Relaxed structures from a DFT study of In on Si's site at the 30° Shockley partial in Si (Fd-3m)

They can include metastable forms and reference structures, such as a clean host or a free molecule. Learned potentials proposed many of the starting structures, and made any amorphous part.

The defect in the perfect supercell (InSi575, charge +1), relaxed in r2SCAN:
576
Lattice="20.0042 -18.8602 0 20.0042 18.8602 0 0 0 15.3993" pbc="T T T"
Si 20.005 -16.503 0
Si 22.227 -15.72 0.001
Si 15.559 -13.359 0
Si 22.223 -13.362 0.001
Si 17.781 -12.575 0.001
Si 24.444 -12.579 0.002
Si 11.114 -10.217 -0.001
Si 17.779 -10.216 0
Si 24.442 -10.22 0.003
Si 13.335 -9.433 0
Si 20.001 -9.432 0.001
Si 26.661 -9.436 0.003
Si 13.336 -7.073 -0.001
Si 19.998 -7.074 0
Si 26.629 -7.074 0.024
Si 8.892 -6.289 0
Si 15.557 -6.288 0
Si 22.218 -6.29 0.002
Si 28.839 -6.304 0.016
Si 8.893 -3.929 -0.001
Si 15.559 -3.928 0
Si 22.223 -3.932 0
Si 35.566 -3.933 0.001
Si 4.448 -3.145 0
Si 11.114 -3.144 0
Si 17.781 -3.145 0.001
Si 24.446 -3.148 0
Si 31.109 -3.13 0.01
Si 4.447 -0.787 0
Si 11.115 -0.784 0
Si 17.782 -0.787 0
Si 24.447 -0.789 -0.001
Si 31.111 -0.768 0.011
Si 37.791 -0.786 0
Si 0.004 -0.002 0.001
Si 6.669 -0.002 0.001
Si 13.336 0.001 0
Si 20.004 -0.002 0.001
Si 26.67 -0.005 -0.001
Si 33.342 -0.006 -0.001
Si 6.668 2.357 0.001
Si 13.337 2.362 0
Si 20.005 2.356 0.001
Si 26.67 2.354 -0.001
Si 33.342 2.358 0
Si 8.891 3.142 0.002
Si 15.56 3.143 0.001
Si 22.227 3.141 0
Si 28.892 3.139 -0.001
Si 35.565 3.141 0
Si 8.89 5.502 0.001
Si 15.561 5.503 0.001
Si 22.227 5.499 0
Si 11.112 6.293 0.003
Si 17.784 6.287 0.002
Si 24.45 6.284 0
Si 31.117 6.282 -0.001
Si 17.785 8.645 0.002
Si 24.451 8.643 -0.001
Si 11.113 8.658 -0.001
Si 13.352 9.407 0.032
Si 20.007 9.43 0.001
Si 26.673 9.428 0
Si 20.011 11.788 -0.001
Si 26.676 11.787 -0.001
Si 15.599 12.562 0.035
Si 22.233 12.572 -0.001
Si 22.23 14.93 -0.001
Si 17.783 15.714 0
Si 13.421 11.747 0.132
Si 18.893 -15.719 1.925
Si 18.891 -13.361 1.926
Si 25.559 -13.361 1.926
Si 14.447 -12.575 1.925
Si 21.112 -12.576 1.927
Si 14.447 -10.216 1.925
Si 21.11 -10.219 1.927
Si 27.78 -10.217 1.925
Si 10.002 -9.434 1.924
Si 16.668 -9.431 1.926
Si 23.33 -9.434 1.928
Si 10.004 -7.074 1.923
Si 16.667 -7.072 1.925
Si 23.313 -7.076 1.935
Si 30.007 -7.073 1.919
Si 12.225 -6.288 1.924
Si 18.888 -6.289 1.926
Si 25.526 -6.291 1.941
Si 5.559 -3.93 1.924
Si 12.226 -3.928 1.924
Si 18.891 -3.93 1.925
Si 25.555 -3.933 1.926
Si 32.234 -3.937 1.922
Si 27.781 -3.151 1.922
Si 7.781 -3.146 1.925
Si 14.447 -3.144 1.925
Si 21.113 -3.146 1.926
Si 34.454 -3.148 1.925
Si 1.116 -0.786 1.925
Si 7.781 -0.787 1.925
Si 14.448 -0.784 1.925
Si 21.114 -0.788 1.925
Si 27.78 -0.789 1.924
Si 34.455 -0.788 1.925
Si 3.337 -0.001 1.926
Si 10.003 -0.002 1.926
Si 16.671 -0.001 1.925
Si 23.337 -0.003 1.925
Si 29.998 0.008 1.933
Si 36.676 -0.002 1.924
Si 3.335 2.356 1.925
Si 10.002 2.357 1.926
Si 16.672 2.357 1.925
Si 23.337 2.355 1.924
Si 30.004 2.366 1.927
Si 36.675 2.356 1.925
Si 5.557 3.141 1.926
Si 12.224 3.142 1.927
Si 18.894 3.142 1.926
Si 25.559 3.14 1.924
Si 32.229 3.14 1.925
Si 12.226 5.503 1.926
Si 18.895 5.5 1.926
Si 25.561 5.498 1.924
Si 32.23 5.501 1.924
Si 7.777 6.285 1.927
Si 14.456 6.264 1.94
Si 21.117 6.285 1.926
Si 27.782 6.283 1.924
Si 14.459 8.617 1.942
Si 21.119 8.643 1.925
Si 27.785 8.643 1.923
Si 9.999 9.428 1.928
Si 16.676 9.428 1.931
Si 23.341 9.428 1.925
Si 16.715 11.79 1.943
Si 23.344 11.786 1.924
Si 18.926 12.572 1.94
Si 25.565 12.571 1.924
Si 18.9 14.93 1.925
Si 21.121 15.717 1.925
Si 32.24 -6.303 1.964
Si 20.005 -16.504 3.85
Si 15.558 -13.36 3.85
Si 11.114 -10.217 3.849
Si 13.335 -9.432 3.85
Si 13.334 -7.072 3.849
Si 26.666 -7.074 3.849
Si 8.894 -6.289 3.848
Si 15.554 -6.287 3.849
Si 28.892 -6.293 3.846
Si 8.893 -3.93 3.849
Si 15.558 -3.928 3.85
Si 28.895 -3.933 3.846
Si 35.567 -3.931 3.849
Si 11.114 -3.145 3.85
Si 17.78 -3.145 3.85
Si 31.118 -3.148 3.845
Si 4.449 -0.787 3.85
Si 17.782 -0.787 3.849
Si 31.117 -0.787 3.847
Si 37.789 -0.787 3.849
Si 0.002 -0.001 3.85
Si 20.004 -0.002 3.85
Si 26.669 -0.004 3.85
Si 33.34 -0.003 3.849
Si 20.005 2.356 3.85
Si 26.671 2.355 3.849
Si 33.341 2.356 3.849
Si 22.227 3.141 3.85
Si 35.563 3.141 3.85
Si 22.229 5.499 3.849
Si 28.894 5.503 3.849
Si 24.45 6.284 3.849
Si 31.117 6.284 3.849
Si 24.453 8.642 3.849
Si 26.674 9.428 3.849
Si 26.679 11.786 3.847
Si 22.233 14.93 3.85
Si 17.785 15.715 3.849
Si 22.227 -15.718 3.85
Si 22.226 -13.361 3.85
Si 17.779 -12.575 3.85
Si 24.448 -12.575 3.851
Si 17.778 -10.217 3.85
Si 24.446 -10.218 3.851
Si 19.999 -9.432 3.852
Si 26.668 -9.433 3.851
Si 19.992 -7.074 3.854
Si 22.21 -6.289 3.858
Si 22.223 -3.931 3.851
Si 4.45 -3.144 3.85
Si 24.446 -3.146 3.851
Si 11.115 -0.786 3.85
Si 24.446 -0.788 3.85
Si 6.67 -0.002 3.851
Si 13.336 -0.001 3.851
Si 6.669 2.357 3.85
Si 13.337 2.358 3.851
Si 8.891 3.142 3.851
Si 15.563 3.132 3.856
Si 28.891 3.144 3.852
Si 8.891 5.501 3.851
Si 15.567 5.488 3.86
Si 11.113 6.286 3.852
Si 17.786 6.284 3.854
Si 11.114 8.645 3.851
Si 17.788 8.643 3.853
Si 13.339 9.425 3.855
Si 20.011 9.428 3.853
Si 13.338 11.788 3.873
Si 20.029 11.786 3.859
Si 15.565 12.57 3.851
Si 22.245 12.572 3.856
Si 18.893 -15.718 5.774
Si 18.892 -13.36 5.774
Si 25.561 -13.36 5.775
Si 14.446 -12.575 5.774
Si 21.114 -12.575 5.775
Si 14.446 -10.216 5.774
Si 21.112 -10.217 5.775
Si 27.782 -10.216 5.775
Si 10.002 -9.432 5.774
Si 16.666 -9.431 5.775
Si 23.334 -9.432 5.776
Si 10.004 -7.073 5.774
Si 16.661 -7.072 5.775
Si 23.332 -7.074 5.775
Si 30.004 -7.072 5.774
Si 12.224 -6.288 5.775
Si 18.88 -6.287 5.775
Si 25.556 -6.29 5.775
Si 32.228 -6.289 5.775
Si 5.562 -3.93 5.774
Si 12.226 -3.929 5.775
Si 18.89 -3.929 5.775
Si 25.559 -3.932 5.774
Si 32.23 -3.93 5.771
Si 7.783 -3.145 5.775
Si 14.447 -3.144 5.775
Si 21.112 -3.144 5.775
Si 27.783 -3.149 5.773
Si 34.453 -3.146 5.773
Si 1.115 -0.786 5.774
Si 7.782 -0.786 5.774
Si 14.448 -0.785 5.775
Si 21.113 -0.787 5.775
Si 27.783 -0.789 5.772
Si 34.453 -0.787 5.772
Si 3.337 -0.001 5.774
Si 10.004 -0.001 5.775
Si 16.672 -0.007 5.777
Si 23.335 -0.001 5.774
Si 30.004 -0.002 5.772
Si 36.676 -0.002 5.774
Si 16.676 2.349 5.777
Si 3.335 2.357 5.774
Si 10.003 2.358 5.775
Si 23.337 2.356 5.774
Si 30.006 2.357 5.772
Si 36.675 2.357 5.773
Si 5.557 3.142 5.775
Si 12.225 3.143 5.776
Si 18.895 3.14 5.777
Si 25.559 3.141 5.774
Si 32.228 3.141 5.773
Si 12.226 5.502 5.776
Si 18.898 5.498 5.776
Si 25.561 5.499 5.774
Si 32.229 5.5 5.774
Si 7.778 6.286 5.776
Si 14.45 6.282 5.778
Si 21.12 6.284 5.776
Si 27.782 6.287 5.773
Si 14.451 8.641 5.777
Si 21.123 8.641 5.775
Si 27.785 8.645 5.773
Si 10.001 9.429 5.776
Si 16.673 9.43 5.777
Si 23.345 9.428 5.775
Si 16.679 11.79 5.774
Si 23.358 11.785 5.774
Si 18.903 12.572 5.775
Si 25.575 12.572 5.775
Si 18.899 14.931 5.773
Si 21.121 15.716 5.774
Si 20.006 -16.503 7.698
Si 22.228 -15.718 7.699
Si 15.558 -13.359 7.698
Si 22.226 -13.36 7.699
Si 17.78 -12.574 7.699
Si 24.448 -12.575 7.7
Si 11.114 -10.216 7.699
Si 17.779 -10.216 7.699
Si 24.447 -10.217 7.699
Si 13.335 -9.431 7.7
Si 20 -9.431 7.699
Si 26.669 -9.432 7.701
Si 13.334 -7.072 7.7
Si 19.992 -7.074 7.695
Si 26.666 -7.073 7.7
Si 8.895 -6.289 7.701
Si 15.554 -6.287 7.701
Si 22.21 -6.288 7.693
Si 28.892 -6.292 7.704
Si 8.893 -3.93 7.7
Si 15.558 -3.928 7.7
Si 22.223 -3.931 7.698
Si 28.895 -3.932 7.699
Si 35.568 -3.929 7.696
Si 4.45 -3.144 7.699
Si 11.114 -3.145 7.7
Si 17.781 -3.145 7.702
Si 24.446 -3.145 7.698
Si 31.117 -3.145 7.698
Si 4.449 -0.786 7.698
Si 11.115 -0.785 7.7
Si 17.783 -0.788 7.702
Si 24.447 -0.787 7.697
Si 31.117 -0.784 7.695
Si 37.79 -0.786 7.697
Si 0.003 0 7.699
Si 6.671 -0.001 7.699
Si 13.337 0 7.701
Si 20.004 -0.001 7.701
Si 26.669 -0.003 7.697
Si 33.34 -0.002 7.697
Si 6.67 2.357 7.699
Si 13.337 2.359 7.701
Si 20.006 2.356 7.701
Si 26.671 2.356 7.697
Si 33.341 2.357 7.697
Si 8.891 3.143 7.7
Si 15.562 3.135 7.7
Si 22.228 3.142 7.701
Si 28.89 3.147 7.693
Si 35.563 3.142 7.698
Si 8.891 5.502 7.7
Si 15.566 5.492 7.696
Si 22.23 5.499 7.701
Si 28.894 5.505 7.696
Si 11.113 6.287 7.701
Si 17.786 6.285 7.7
Si 24.451 6.284 7.7
Si 31.117 6.285 7.698
Si 11.114 8.646 7.701
Si 17.788 8.644 7.699
Si 24.453 8.642 7.7
Si 13.338 9.428 7.702
Si 20.011 9.429 7.699
Si 26.675 9.428 7.7
Si 13.338 11.79 7.675
Si 20.029 11.786 7.688
Si 26.679 11.787 7.701
Si 15.565 12.571 7.699
Si 22.246 12.573 7.694
Si 22.234 14.931 7.697
Si 17.786 15.716 7.698
Si 18.894 -15.718 9.623
Si 18.892 -13.36 9.623
Si 25.56 -13.36 9.624
Si 14.447 -12.574 9.623
Si 21.113 -12.575 9.624
Si 14.447 -10.215 9.623
Si 21.111 -10.218 9.623
Si 27.781 -10.215 9.626
Si 10.003 -9.433 9.625
Si 16.669 -9.431 9.624
Si 23.331 -9.433 9.623
Si 10.005 -7.073 9.625
Si 16.667 -7.072 9.624
Si 23.314 -7.075 9.615
Si 30.007 -7.071 9.63
Si 12.225 -6.288 9.626
Si 18.889 -6.288 9.625
Si 25.527 -6.29 9.61
Si 32.238 -6.296 9.586
Si 5.56 -3.93 9.624
Si 12.226 -3.928 9.625
Si 18.892 -3.93 9.625
Si 25.556 -3.931 9.621
Si 32.233 -3.93 9.619
Si 7.782 -3.145 9.624
Si 14.447 -3.143 9.626
Si 21.114 -3.145 9.625
Si 27.781 -3.148 9.625
Si 34.455 -3.145 9.621
Si 1.117 -0.785 9.622
Si 7.781 -0.786 9.624
Si 14.448 -0.783 9.626
Si 21.115 -0.787 9.625
Si 27.78 -0.787 9.621
Si 34.455 -0.785 9.62
Si 3.338 0 9.623
Si 10.003 -0.001 9.625
Si 16.671 -0.001 9.627
Si 23.337 -0.003 9.625
Si 29.997 0.014 9.609
Si 36.677 -0.001 9.623
Si 3.336 2.357 9.623
Si 10.003 2.359 9.625
Si 16.672 2.358 9.627
Si 23.338 2.355 9.625
Si 30.003 2.371 9.617
Si 36.676 2.358 9.622
Si 5.558 3.142 9.624
Si 12.225 3.144 9.626
Si 18.895 3.143 9.626
Si 25.56 3.14 9.624
Si 32.229 3.142 9.621
Si 12.225 5.505 9.626
Si 18.896 5.501 9.626
Si 25.562 5.499 9.624
Si 32.23 5.502 9.623
Si 7.778 6.286 9.625
Si 14.454 6.271 9.62
Si 21.118 6.286 9.626
Si 27.783 6.284 9.624
Si 14.457 8.627 9.616
Si 21.12 8.644 9.625
Si 27.785 8.643 9.624
Si 9.999 9.43 9.625
Si 16.676 9.43 9.624
Si 23.342 9.429 9.624
Si 16.716 11.791 9.604
Si 23.345 11.787 9.624
Si 18.927 12.573 9.61
Si 25.566 12.572 9.625
Si 18.902 14.932 9.621
Si 21.123 15.718 9.623
Si 13.423 11.76 11.412
Si 20.006 -16.502 11.548
Si 22.228 -15.719 11.549
Si 15.559 -13.357 11.547
Si 22.224 -13.361 11.548
Si 17.782 -12.574 11.549
Si 24.445 -12.578 11.549
Si 11.114 -10.217 11.549
Si 17.78 -10.215 11.549
Si 24.443 -10.219 11.548
Si 13.336 -9.433 11.549
Si 20.002 -9.432 11.55
Si 26.663 -9.434 11.55
Si 13.336 -7.072 11.549
Si 19.998 -7.074 11.549
Si 26.63 -7.072 11.526
Si 8.893 -6.289 11.55
Si 22.219 -6.289 11.549
Si 28.84 -6.301 11.535
Si 8.893 -3.929 11.549
Si 15.559 -3.928 11.55
Si 22.224 -3.931 11.549
Si 28.891 -3.935 11.549
Si 35.57 -3.929 11.543
Si 4.448 -3.145 11.549
Si 24.447 -3.147 11.549
Si 31.107 -3.118 11.53
Si 4.448 -0.786 11.549
Si 11.115 -0.783 11.55
Si 24.448 -0.789 11.549
Si 31.108 -0.759 11.528
Si 37.793 -0.784 11.546
Si 0.006 0 11.547
Si 6.67 -0.002 11.549
Si 26.67 -0.004 11.548
Si 33.342 -0.003 11.546
Si 6.668 2.357 11.549
Si 26.671 2.355 11.548
Si 33.343 2.36 11.545
Si 8.891 3.143 11.55
Si 28.892 3.14 11.548
Si 35.565 3.143 11.547
Si 22.228 5.5 11.55
Si 28.895 5.501 11.549
Si 24.45 6.285 11.549
Si 31.117 6.282 11.549
Si 24.451 8.643 11.549
Si 13.347 9.417 11.534
Si 20.008 9.43 11.55
Si 26.673 9.428 11.549
Si 20.012 11.788 11.549
Si 26.676 11.787 11.549
Si 15.602 12.566 11.517
Si 22.233 12.572 11.55
Si 22.23 14.931 11.549
Si 17.786 15.716 11.546
Si 15.557 -6.288 11.55
Si 11.114 -3.144 11.55
Si 17.781 -3.145 11.55
Si 17.783 -0.786 11.55
Si 13.336 0.001 11.551
Si 20.005 -0.001 11.55
Si 13.337 2.363 11.551
Si 20.005 2.357 11.55
Si 15.56 3.143 11.552
Si 22.227 3.142 11.55
Si 8.89 5.503 11.55
Si 15.561 5.504 11.552
Si 11.112 6.295 11.552
Si 17.784 6.287 11.551
Si 17.785 8.646 11.55
Si 11.112 8.66 11.553
Si 18.901 -15.711 13.474
Si 18.895 -13.354 13.474
Si 25.547 -13.374 13.475
Si 14.447 -12.578 13.474
Si 21.116 -12.573 13.475
Si 14.447 -10.217 13.474
Si 21.113 -10.215 13.474
Si 27.76 -10.245 13.476
Si 29.967 -9.455 13.478
Si 10.002 -9.434 13.474
Si 16.669 -9.432 13.475
Si 23.335 -9.432 13.475
Si 10.004 -7.073 13.474
Si 16.667 -7.073 13.474
Si 23.33 -7.073 13.474
Si 29.842 -7.115 13.473
Si 12.225 -6.289 13.475
Si 18.888 -6.289 13.475
Si 25.551 -6.292 13.475
In 32.22 -6.306 13.482
Si 5.559 -3.929 13.474
Si 12.226 -3.928 13.474
Si 18.892 -3.93 13.474
Si 25.556 -3.933 13.474
Si 32.238 -3.748 13.462
Si 7.781 -3.144 13.475
Si 14.447 -3.144 13.475
Si 21.114 -3.146 13.475
Si 27.779 -3.15 13.473
Si 34.475 -3.114 13.472
Si 1.112 -0.789 13.473
Si 7.781 -0.785 13.474
Si 14.448 -0.783 13.475
Si 21.115 -0.788 13.474
Si 27.78 -0.79 13.473
Si 34.477 -0.757 13.471
Si 3.334 -0.006 13.474
Si 10.003 0 13.475
Si 16.671 -0.001 13.475
Si 23.337 -0.003 13.474
Si 30.003 -0.007 13.472
Si 36.694 0.017 13.473
Si 3.329 2.351 13.474
Si 10.003 2.362 13.475
Si 16.672 2.358 13.475
Si 23.338 2.355 13.474
Si 30.005 2.357 13.473
Si 36.684 2.372 13.473
Si 5.55 3.132 13.475
Si 12.225 3.148 13.476
Si 18.894 3.143 13.476
Si 25.56 3.14 13.474
Si 32.229 3.136 13.473
Si 12.225 5.511 13.476
Si 18.895 5.501 13.475
Si 25.56 5.499 13.474
Si 32.229 5.499 13.473
Si 7.761 6.263 13.476
Si 14.448 6.294 13.477
Si 21.117 6.286 13.475
Si 27.782 6.284 13.474
Si 21.118 8.644 13.474
Si 27.784 8.643 13.473
Si 14.448 8.659 13.478
Si 16.674 9.431 13.476
Si 23.34 9.429 13.474
Si 16.671 11.79 13.474
Si 23.344 11.787 13.474
Si 18.894 12.57 13.474
Si 25.565 12.572 13.474
Si 18.894 14.929 13.473
Si 21.117 15.714 13.474
Si 28.891 -3.939 15.394
Si 28.894 5.5 15.397
